Relaxed point defects in AlC2Si2N (P63mc)

Each is one defect in a periodic cell, named by the atoms that it adds and removes. Nearby atoms may have rearranged, and its site needn't be the most stable one. Unless it was free, the lattice is the bulk crystal's, which may come from another functional.

One interstitial Cu atom (Al18C36CuN18Si36, charge -1), loosely relaxed in r2SCAN:
109
Lattice="9.2518 0 0 4.6259 8.0123 0 0 0 15.1162" pbc="T T T"
Al 7.723 4.459 0.004
Cu 0.01 0.004 1.48
C 3.098 1.787 1.99
C 6.154 1.79 1.992
C 4.629 4.428 1.992
C 7.719 4.455 2.007
C 10.795 4.456 1.999
C 9.259 7.119 1.998
C 9.241 1.876 2.079
C 6.241 7.058 2.082
C 12.274 7.079 2.079
Si 4.632 0.886 2.577
Si 3.084 3.567 2.578
Si 6.183 3.568 2.579
Si 9.259 3.592 2.601
Si 7.739 6.222 2.6
Si 10.786 6.226 2.597
Si 1.613 0.932 2.672
Si 7.648 0.943 2.672
Si 4.639 6.147 2.674
C 4.638 0.896 4.521
C 3.094 3.57 4.522
C 6.183 3.57 4.521
C 9.266 3.586 4.545
C 7.738 6.233 4.544
C 10.791 6.231 4.54
C 1.563 0.904 4.561
C 7.712 0.905 4.559
C 4.639 6.227 4.559
Si 3.103 1.791 5.114
Si 6.168 1.792 5.113
Si 9.261 1.803 5.102
Si 4.636 4.444 5.114
Si 7.728 4.462 5.112
Si 10.795 4.462 5.113
Si 6.192 7.119 5.101
Si 9.262 7.118 5.113
Si 12.332 7.119 5.097
N 3.096 1.786 6.896
N 6.168 1.787 6.895
N 9.258 1.787 6.892
N 4.632 4.446 6.896
N 7.714 4.453 6.9
N 10.806 4.453 6.901
N 6.177 7.123 6.892
N 9.26 7.131 6.901
N 12.338 7.122 6.889
Al 1.55 0.894 7.562
Al 4.634 0.893 7.57
Al 7.717 0.894 7.56
Al 3.091 3.566 7.57
Al 6.178 3.566 7.569
Al 9.261 3.567 7.571
Al 4.633 6.236 7.56
Al 7.72 6.236 7.571
Al 10.801 6.235 7.573
C 1.557 0.899 9.534
C 4.639 0.894 9.531
C 7.721 0.899 9.532
C 3.093 3.572 9.531
C 6.185 3.572 9.53
C 9.264 3.574 9.543
C 4.638 6.238 9.532
C 7.727 6.238 9.543
C 10.802 6.238 9.543
Si 3.102 1.791 10.114
Si 6.17 1.791 10.113
Si 9.261 1.789 10.121
Si 4.636 4.448 10.113
Si 7.719 4.456 10.136
Si 10.804 4.456 10.135
Si 6.18 7.125 10.121
Si 9.262 7.129 10.135
Si 12.342 7.126 10.12
C 3.107 1.793 12.014
C 6.157 1.793 12.014
C 9.257 1.785 12.032
C 4.633 4.433 12.014
C 6.175 7.123 12.033
C 12.339 7.123 12.031
C 7.718 4.455 12.061
C 10.799 4.453 12.06
C 9.258 7.125 12.06
Si 1.573 0.908 12.591
Si 4.634 0.9 12.632
Si 7.695 0.908 12.59
Si 3.096 3.563 12.632
Si 6.174 3.564 12.632
Si 4.633 6.209 12.59
Si 9.261 3.56 12.652
Si 7.714 6.24 12.652
Si 10.806 6.238 12.651
N 1.646 0.95 14.326
N 7.626 0.949 14.326
N 4.635 6.13 14.326
N 4.637 0.902 14.428
N 9.265 3.544 14.437
N 3.099 3.567 14.428
N 6.179 3.568 14.429
N 7.702 6.253 14.437
N 10.825 6.251 14.438
Al 9.26 1.672 15.075
Al 3.1 1.79 15.097
Al 6.172 1.791 15.1
Al 4.637 4.449 15.101
Al 10.801 4.458 15.114
Al 9.261 7.125 15.113
Al 6.078 7.182 15.073
Al 12.444 7.184 15.07

One interstitial Cu atom (Al18C36CuN18Si36, atomic moments summing to 0.5 μB), loosely relaxed in r2SCAN:
109
Lattice="9.2518 0 0 4.6259 8.0123 0 0 0 15.1162" pbc="T T T"
Al 3.091 1.793 0.001
Al 6.163 1.794 0.002
Al 4.628 4.453 0.002
Al 7.714 4.462 0.017
Al 10.795 4.462 0.014
Al 9.254 7.13 0.014
Cu 9.256 0.011 1.475
C 3.097 1.795 2.003
C 6.145 1.798 2.004
C 4.623 4.432 2.004
C 7.709 4.459 2.015
C 10.791 4.459 2.011
C 9.251 7.127 2.01
C 9.238 1.867 2.067
C 6.226 7.076 2.067
C 12.276 7.091 2.068
Si 4.626 0.895 2.597
Si 3.081 3.571 2.598
Si 6.173 3.572 2.599
Si 9.253 3.599 2.611
Si 7.735 6.227 2.611
Si 10.776 6.229 2.609
Si 1.62 0.945 2.683
Si 7.629 0.951 2.683
Si 4.63 6.142 2.683
C 4.63 0.901 4.535
C 3.088 3.573 4.535
C 6.174 3.574 4.535
C 9.257 3.584 4.546
C 7.724 6.24 4.545
C 10.79 6.239 4.543
C 1.554 0.907 4.568
C 7.706 0.908 4.567
C 4.631 6.233 4.567
Si 3.096 1.796 5.133
Si 6.159 1.796 5.133
Si 9.253 1.804 5.123
Si 4.628 4.449 5.133
Si 7.715 4.463 5.124
Si 10.793 4.463 5.125
Si 6.181 7.125 5.123
Si 9.254 7.128 5.125
Si 12.326 7.125 5.121
N 3.086 1.79 6.913
N 6.16 1.79 6.913
N 9.249 1.79 6.909
N 4.624 4.451 6.913
N 7.707 4.457 6.911
N 10.794 4.457 6.912
N 6.168 7.127 6.909
N 9.25 7.131 6.912
N 12.331 7.127 6.908
Al 1.542 0.899 7.585
Al 4.626 0.896 7.591
Al 7.708 0.899 7.585
Al 3.082 3.57 7.591
Al 6.17 3.57 7.591
Al 9.252 3.571 7.59
Al 4.625 6.239 7.584
Al 7.712 6.239 7.59
Al 10.792 6.239 7.591
C 1.547 0.902 9.559
C 4.63 0.899 9.557
C 7.713 0.902 9.559
C 3.085 3.574 9.558
C 6.174 3.574 9.557
C 9.256 3.574 9.564
C 4.63 6.242 9.559
C 7.715 6.242 9.564
C 10.796 6.242 9.564
Si 3.09 1.792 10.138
Si 6.164 1.792 10.138
Si 9.252 1.791 10.143
Si 4.627 4.454 10.138
Si 6.17 7.129 10.142
Si 9.252 7.131 10.15
Si 12.335 7.129 10.142
Si 7.71 4.459 10.15
Si 10.795 4.459 10.15
C 3.092 1.792 12.052
C 6.154 1.793 12.052
C 9.249 1.788 12.065
C 4.624 4.444 12.052
C 7.708 4.457 12.077
C 10.791 4.457 12.077
C 6.167 7.126 12.065
C 9.249 7.128 12.077
C 12.33 7.126 12.064
Si 1.557 0.906 12.62
Si 7.694 0.907 12.62
Si 4.626 6.221 12.62
Si 4.626 0.901 12.651
Si 3.086 3.567 12.651
Si 6.167 3.568 12.651
Si 9.252 3.57 12.656
Si 7.711 6.239 12.656
Si 10.793 6.239 12.656
N 1.603 0.934 14.383
N 4.629 0.902 14.449
N 7.654 0.934 14.383
N 3.088 3.572 14.449
N 9.256 3.568 14.448
N 4.629 6.174 14.383
N 7.711 6.246 14.448
N 10.801 6.245 14.449
N 6.173 3.573 14.45
Al 9.252 1.758 15.071
Al 6.141 7.146 15.07
Al 12.367 7.148 15.07

One interstitial Cu atom (Al38C76CuN38Si76, charge +1), relaxed in r2SCAN:
229
Lattice="10.7937 8.0123 0 -1.542 13.3538 0 3.0839 0 15.1162" pbc="T T T"
Al 1.55 4.467 0.002
Al 4.625 4.45 0.002
Al 0 7.123 0.003
Al 3.083 7.121 0.003
Al 6.149 7.121 0.002
Al 1.552 9.776 0.003
Al 4.626 9.791 0.002
Al 3.103 12.46 0.003
Al 6.169 12.465 0.003
Al 9.244 12.481 0.003
Al 4.626 15.13 0.004
Al 7.705 15.135 0.004
Al 6.156 17.789 0.003
Cu 10.797 8.014 1.402
C 1.549 4.459 1.988
C 4.629 4.457 1.989
C 0.004 7.119 1.989
C 3.084 7.122 1.989
C 6.159 7.124 1.988
C 9.201 7.093 2.018
C 1.547 9.783 1.989
C 4.622 9.792 1.988
C 7.681 9.813 1.986
C 10.794 9.853 2.02
C 0.052 12.432 2.02
C 3.096 12.461 1.989
C 6.168 12.468 1.989
C 9.25 12.476 1.989
C 4.63 15.133 1.99
C 7.707 15.132 1.99
C 1.575 15.151 1.986
C 6.16 17.797 1.989
C 9.251 17.769 1.986
Si 3.094 3.578 2.581
Si 1.546 6.237 2.578
Si 4.621 6.233 2.578
Si 7.675 6.212 2.581
Si 0.011 8.888 2.581
Si 3.087 8.897 2.578
Si 6.151 8.902 2.58
Si 1.578 11.552 2.581
Si 4.635 11.57 2.578
Si 7.705 11.594 2.581
Si 10.795 11.615 2.582
Si 3.104 14.24 2.581
Si 6.169 14.245 2.578
Si 9.251 14.253 2.579
Si 4.62 16.909 2.579
Si 7.697 16.901 2.581
Si 1.64 0.946 2.661
Si 9.158 8.959 2.66
Si 9.253 19.475 2.659
C 1.552 0.896 4.543
C 3.086 3.563 4.512
C 1.543 6.232 4.51
C 4.624 6.232 4.509
C 7.703 6.228 4.509
C 0 8.899 4.513
C 3.084 8.9 4.51
C 6.165 8.903 4.511
C 9.241 8.908 4.542
C 1.547 11.568 4.51
C 4.627 11.572 4.51
C 7.708 11.576 4.512
C 10.794 11.58 4.51
C 3.087 14.243 4.513
C 6.168 14.243 4.51
C 9.251 14.245 4.51
C 4.624 16.913 4.51
C 7.707 16.911 4.512
C 9.251 19.573 4.542
Si 3.101 1.79 5.114
Si 1.545 4.455 5.096
Si 4.628 4.454 5.095
Si 3.083 7.121 5.094
Si 6.162 7.123 5.096
Si 9.239 7.115 5.103
Si 1.543 9.787 5.096
Si 4.622 9.793 5.095
Si 7.692 9.803 5.113
Si 10.793 9.806 5.104
Si 0.011 12.456 5.104
Si 3.089 12.463 5.096
Si 6.165 12.466 5.096
Si 9.249 12.468 5.096
Si 4.629 15.134 5.096
Si 7.708 15.131 5.096
Si 10.794 15.13 5.095
Si 6.165 17.8 5.096
Si 9.25 17.785 5.113
N 3.091 1.785 6.896
N 1.543 4.452 6.886
N 4.629 4.454 6.885
N 3.084 7.122 6.885
N 6.168 7.124 6.885
N 9.249 7.121 6.887
N 1.541 9.792 6.886
N 4.624 9.793 6.885
N 7.704 9.797 6.894
N 10.794 9.795 6.888
N 0.002 12.463 6.888
N 3.084 12.464 6.886
N 6.167 12.464 6.886
N 9.252 12.464 6.886
N 4.628 15.135 6.887
N 7.711 15.133 6.886
N 10.794 15.132 6.885
N 6.169 17.806 6.885
N 9.251 17.798 6.895
Al 1.545 0.892 7.57
Al 3.088 3.568 7.57
Al 6.169 3.562 7.566
Al 1.543 6.233 7.567
Al 4.627 6.234 7.566
Al 7.706 6.23 7.57
Al 3.084 8.901 7.566
Al 6.164 8.903 7.571
Al 9.248 8.905 7.568
Al 1.546 11.571 7.571
Al 4.627 11.573 7.566
Al 7.709 11.578 7.571
Al 10.794 11.578 7.569
Al 3.09 14.244 7.572
Al 6.169 14.244 7.566
Al 9.253 14.245 7.568
Al 7.707 16.91 7.571
Al 10.796 16.91 7.57
Al 9.251 19.582 7.569
C 3.083 3.564 9.55
C 6.168 3.561 9.546
C 1.541 6.233 9.548
C 4.625 6.232 9.547
C 7.708 6.23 9.549
C 3.083 8.901 9.546
C 6.168 8.901 9.549
C 9.25 8.902 9.546
C 4.628 11.57 9.548
C 7.711 11.573 9.55
C 10.794 11.574 9.547
C 6.168 14.242 9.546
C 9.251 14.244 9.55
C 7.707 16.912 9.55
C 10.792 16.913 9.548
C 9.248 19.584 9.547
C 12.334 8.903 9.551
C 1.541 11.571 9.552
C 3.085 14.243 9.553
Si 3.084 1.784 10.129
Si 4.628 4.453 10.132
Si 7.709 4.45 10.135
Si 3.083 7.121 10.134
Si 6.167 7.121 10.134
Si 9.248 7.123 10.132
Si 1.541 9.787 10.131
Si 4.626 9.788 10.132
Si 7.708 9.792 10.134
Si 10.789 9.795 10.131
Si 3.087 12.461 10.13
Si 6.17 12.463 10.132
Si 9.252 12.464 10.135
Si 12.334 12.466 10.133
Si 4.63 15.136 10.13
Si 7.708 15.132 10.135
Si 10.792 15.134 10.135
Si 9.249 17.801 10.132
Si 10.789 20.473 10.129
C 3.085 1.787 12.066
C 4.63 4.457 12.063
C 7.709 4.451 12.068
C 3.085 7.123 12.067
C 6.168 7.122 12.065
C 9.246 7.123 12.063
C 1.542 9.789 12.061
C 4.628 9.788 12.063
C 7.711 9.793 12.066
C 10.791 9.797 12.06
C 3.09 12.46 12.067
C 6.175 12.463 12.064
C 9.256 12.465 12.068
C 12.334 12.471 12.064
C 4.631 15.136 12.061
C 7.71 15.131 12.068
C 10.792 15.137 12.068
C 9.248 17.8 12.063
C 10.789 20.473 12.066
Si 3.085 3.579 12.627
Si 6.169 3.562 12.644
Si 4.628 6.236 12.645
Si 7.707 6.231 12.645
Si 10.779 6.223 12.627
Si 3.085 8.902 12.644
Si 6.172 8.9 12.644
Si 9.252 8.903 12.643
Si 12.33 8.907 12.622
Si 1.543 11.566 12.623
Si 4.641 11.565 12.628
Si 7.717 11.572 12.644
Si 10.796 11.576 12.644
Si 3.091 14.248 12.622
Si 6.17 14.242 12.644
Si 9.252 14.244 12.647
Si 12.334 14.251 12.646
Si 7.706 16.91 12.645
Si 10.792 16.915 12.644
N 3.084 3.602 14.425
N 6.165 3.562 14.441
N 4.626 6.238 14.439
N 7.703 6.228 14.439
N 10.758 6.211 14.425
N 3.086 8.903 14.441
N 6.174 8.897 14.439
N 9.251 8.899 14.44
N 12.319 8.912 14.419
N 4.661 11.552 14.425
N 7.719 11.57 14.439
N 10.797 11.577 14.441
N 6.17 14.238 14.441
N 9.251 14.244 14.442
N 3.101 14.253 14.419
N 12.333 14.254 14.44
N 7.703 16.907 14.44
N 10.788 16.915 14.441
N 12.335 19.565 14.419
Al 3.084 1.844 15.026
Al 12.281 7.09 15.027
Al 3.138 12.43 15.027
Al 10.783 9.8 15.113
Al 4.638 15.139 15.113
Al 12.334 17.791 15.113

One interstitial Cu atom (Al38C76CuN38Si76, charge +2, atomic moments summing to 0.6 μB), relaxed in r2SCAN:
229
Lattice="10.7937 8.0123 0 -1.542 13.3538 0 3.0839 0 15.1162" pbc="T T T"
Al 3.083 7.12 -0.001
Al 6.15 7.121 -0.001
Al 1.55 9.776 -0.001
Al 4.625 9.791 -0.001
Al 3.101 12.461 -0.001
Cu 10.798 8.009 1.418
C 1.546 4.453 1.987
C 4.63 4.454 1.987
C 0 7.113 1.986
C 3.081 7.119 1.987
C 6.155 7.123 1.987
C 9.203 7.09 2.011
C 1.544 9.781 1.987
C 4.618 9.793 1.987
C 7.679 9.808 1.984
C 10.795 9.848 2.011
C 0.052 12.432 2.007
C 3.093 12.463 1.987
C 6.163 12.467 1.986
C 9.243 12.47 1.986
C 1.574 15.149 1.985
C 4.632 15.134 1.986
C 7.706 15.128 1.985
C 6.164 17.798 1.987
C 9.252 17.766 1.985
Si 3.09 3.58 2.586
Si 1.54 6.237 2.583
Si 4.615 6.233 2.583
Si 7.666 6.215 2.586
Si 0.008 8.884 2.585
Si 3.082 8.896 2.583
Si 6.142 8.903 2.585
Si 1.574 11.552 2.587
Si 4.628 11.572 2.583
Si 7.695 11.593 2.585
Si 10.785 11.616 2.586
Si 3.103 14.243 2.586
Si 6.164 14.244 2.583
Si 9.245 14.25 2.582
Si 4.618 16.911 2.584
Si 7.694 16.897 2.586
Si 1.636 0.957 2.669
Si 9.147 8.96 2.668
Si 9.24 19.467 2.668
C 1.549 0.895 4.543
C 3.084 3.562 4.513
C 1.541 6.232 4.51
C 4.624 6.232 4.51
C 7.705 6.231 4.508
C -0.001 8.9 4.512
C 3.082 8.901 4.511
C 6.165 8.903 4.512
C 9.242 8.907 4.541
C 1.545 11.57 4.51
C 4.626 11.572 4.512
C 7.707 11.575 4.511
C 10.792 11.578 4.509
C 3.085 14.244 4.513
C 6.167 14.244 4.511
C 9.25 14.245 4.51
C 4.624 16.914 4.51
C 7.708 16.914 4.512
C 9.251 19.576 4.542
Si 3.1 1.789 5.115
Si 1.544 4.455 5.097
Si 4.628 4.454 5.095
Si 3.083 7.121 5.094
Si 6.163 7.122 5.097
Si 9.24 7.115 5.109
Si 1.543 9.788 5.097
Si 4.622 9.792 5.096
Si 7.693 9.802 5.115
Si 10.793 9.805 5.109
Si 0.011 12.456 5.109
Si 3.088 12.463 5.098
Si 6.166 12.465 5.095
Si 9.248 12.467 5.097
Si 4.629 15.134 5.095
Si 7.708 15.131 5.095
Si 10.794 15.131 5.095
Si 6.166 17.801 5.097
Si 9.252 17.785 5.115
N 3.088 1.784 6.894
N 1.541 4.451 6.884
N 4.625 4.452 6.883
N 3.082 7.121 6.882
N 6.166 7.122 6.884
N 9.248 7.121 6.889
N 1.54 9.791 6.884
N 4.623 9.792 6.884
N 7.703 9.796 6.893
N 10.792 9.795 6.889
N 0.001 12.462 6.89
N 3.083 12.463 6.885
N 6.166 12.464 6.883
N 9.25 12.464 6.884
N 4.626 15.134 6.883
N 7.708 15.133 6.883
N 10.793 15.132 6.883
N 6.166 17.804 6.883
N 9.25 17.798 6.894
Al 1.543 0.892 7.571
Al 3.084 3.567 7.57
Al 6.166 3.56 7.564
Al 1.541 6.233 7.565
Al 4.623 6.232 7.565
Al 7.703 6.229 7.569
Al 3.083 8.9 7.565
Al 6.162 8.901 7.57
Al 9.247 8.904 7.57
Al 1.545 11.569 7.57
Al 4.626 11.572 7.566
Al 7.707 11.578 7.57
Al 10.792 11.578 7.569
Al 3.088 14.243 7.57
Al 6.167 14.243 7.564
Al 9.25 14.245 7.566
Al 7.704 16.91 7.57
Al 10.795 16.91 7.569
Al 9.25 19.582 7.571
C 3.083 3.562 9.549
C 6.168 3.562 9.545
C 1.541 6.232 9.545
C 4.625 6.232 9.545
C 7.707 6.231 9.547
C 3.083 8.901 9.545
C 6.167 8.902 9.549
C 9.249 8.903 9.548
C 1.543 11.572 9.549
C 4.625 11.573 9.547
C 7.709 11.574 9.548
C 10.792 11.575 9.546
C 6.168 14.245 9.544
C 9.251 14.244 9.546
C 7.707 16.913 9.548
C 10.794 16.912 9.547
C 9.251 19.584 9.549
C 12.335 8.903 9.55
C 3.084 14.244 9.55
Si 3.086 1.781 10.132
Si 7.711 4.45 10.135
Si 4.63 4.452 10.131
Si 3.085 7.119 10.133
Si 6.168 7.12 10.135
Si 9.25 7.121 10.131
Si 1.544 9.787 10.132
Si 4.627 9.789 10.131
Si 7.709 9.793 10.136
Si 10.792 9.794 10.132
Si 3.087 12.462 10.132
Si 6.171 12.464 10.131
Si 9.253 12.464 10.136
Si 12.335 12.464 10.131
Si 4.631 15.135 10.131
Si 7.712 15.132 10.134
Si 10.794 15.131 10.135
Si 9.252 17.799 10.132
Si 10.795 20.473 10.132
C 3.083 1.784 12.067
C 7.71 4.449 12.065
C 4.63 4.454 12.06
C 3.083 7.12 12.063
C 6.167 7.12 12.064
C 9.245 7.121 12.059
C 1.542 9.783 12.06
C 4.627 9.784 12.06
C 7.709 9.792 12.066
C 10.787 9.794 12.059
C 3.089 12.459 12.068
C 6.173 12.464 12.059
C 9.251 12.463 12.065
C 12.331 12.466 12.06
C 4.632 15.136 12.059
C 7.71 15.132 12.064
C 10.792 15.132 12.064
C 9.25 17.797 12.06
C 10.789 20.471 12.067
Si 3.083 3.578 12.624
Si 6.168 3.562 12.643
Si 4.625 6.234 12.644
Si 7.705 6.229 12.644
Si 10.777 6.221 12.624
Si 3.085 8.898 12.643
Si 6.169 8.898 12.644
Si 9.247 8.9 12.644
Si 12.327 8.905 12.622
Si 1.542 11.562 12.621
Si 4.641 11.562 12.623
Si 7.712 11.571 12.645
Si 10.791 11.575 12.642
Si 3.092 14.248 12.622
Si 6.171 14.242 12.643
Si 9.251 14.243 12.645
Si 12.334 14.246 12.644
Si 7.707 16.91 12.644
Si 10.791 16.91 12.643
N 3.084 3.601 14.42
N 6.167 3.561 14.44
N 4.626 6.235 14.438
N 7.704 6.228 14.438
N 10.757 6.209 14.421
N 3.085 8.901 14.439
N 6.172 8.896 14.438
N 9.25 8.899 14.44
N 12.322 8.908 14.419
N 4.663 11.55 14.42
N 7.717 11.57 14.439
N 10.795 11.573 14.439
N 6.168 14.24 14.439
N 9.252 14.242 14.439
N 12.333 14.25 14.438
N 3.097 14.25 14.419
N 7.705 16.908 14.439
N 10.791 16.914 14.439
N 12.335 19.568 14.419
Al 3.084 1.844 15.021
Al 12.279 7.087 15.021
Al 3.141 12.429 15.018
Al 4.634 4.464 15.114
Al 7.71 4.45 15.114
Al 3.084 7.12 15.113
Al 10.785 9.796 15.109
Al 9.253 12.464 15.114
Al 12.327 12.477 15.114
Al 4.635 15.138 15.109
Al 7.711 15.13 15.114
Al 10.79 15.133 15.114
Al 9.243 17.789 15.115
Al 12.335 17.793 15.11
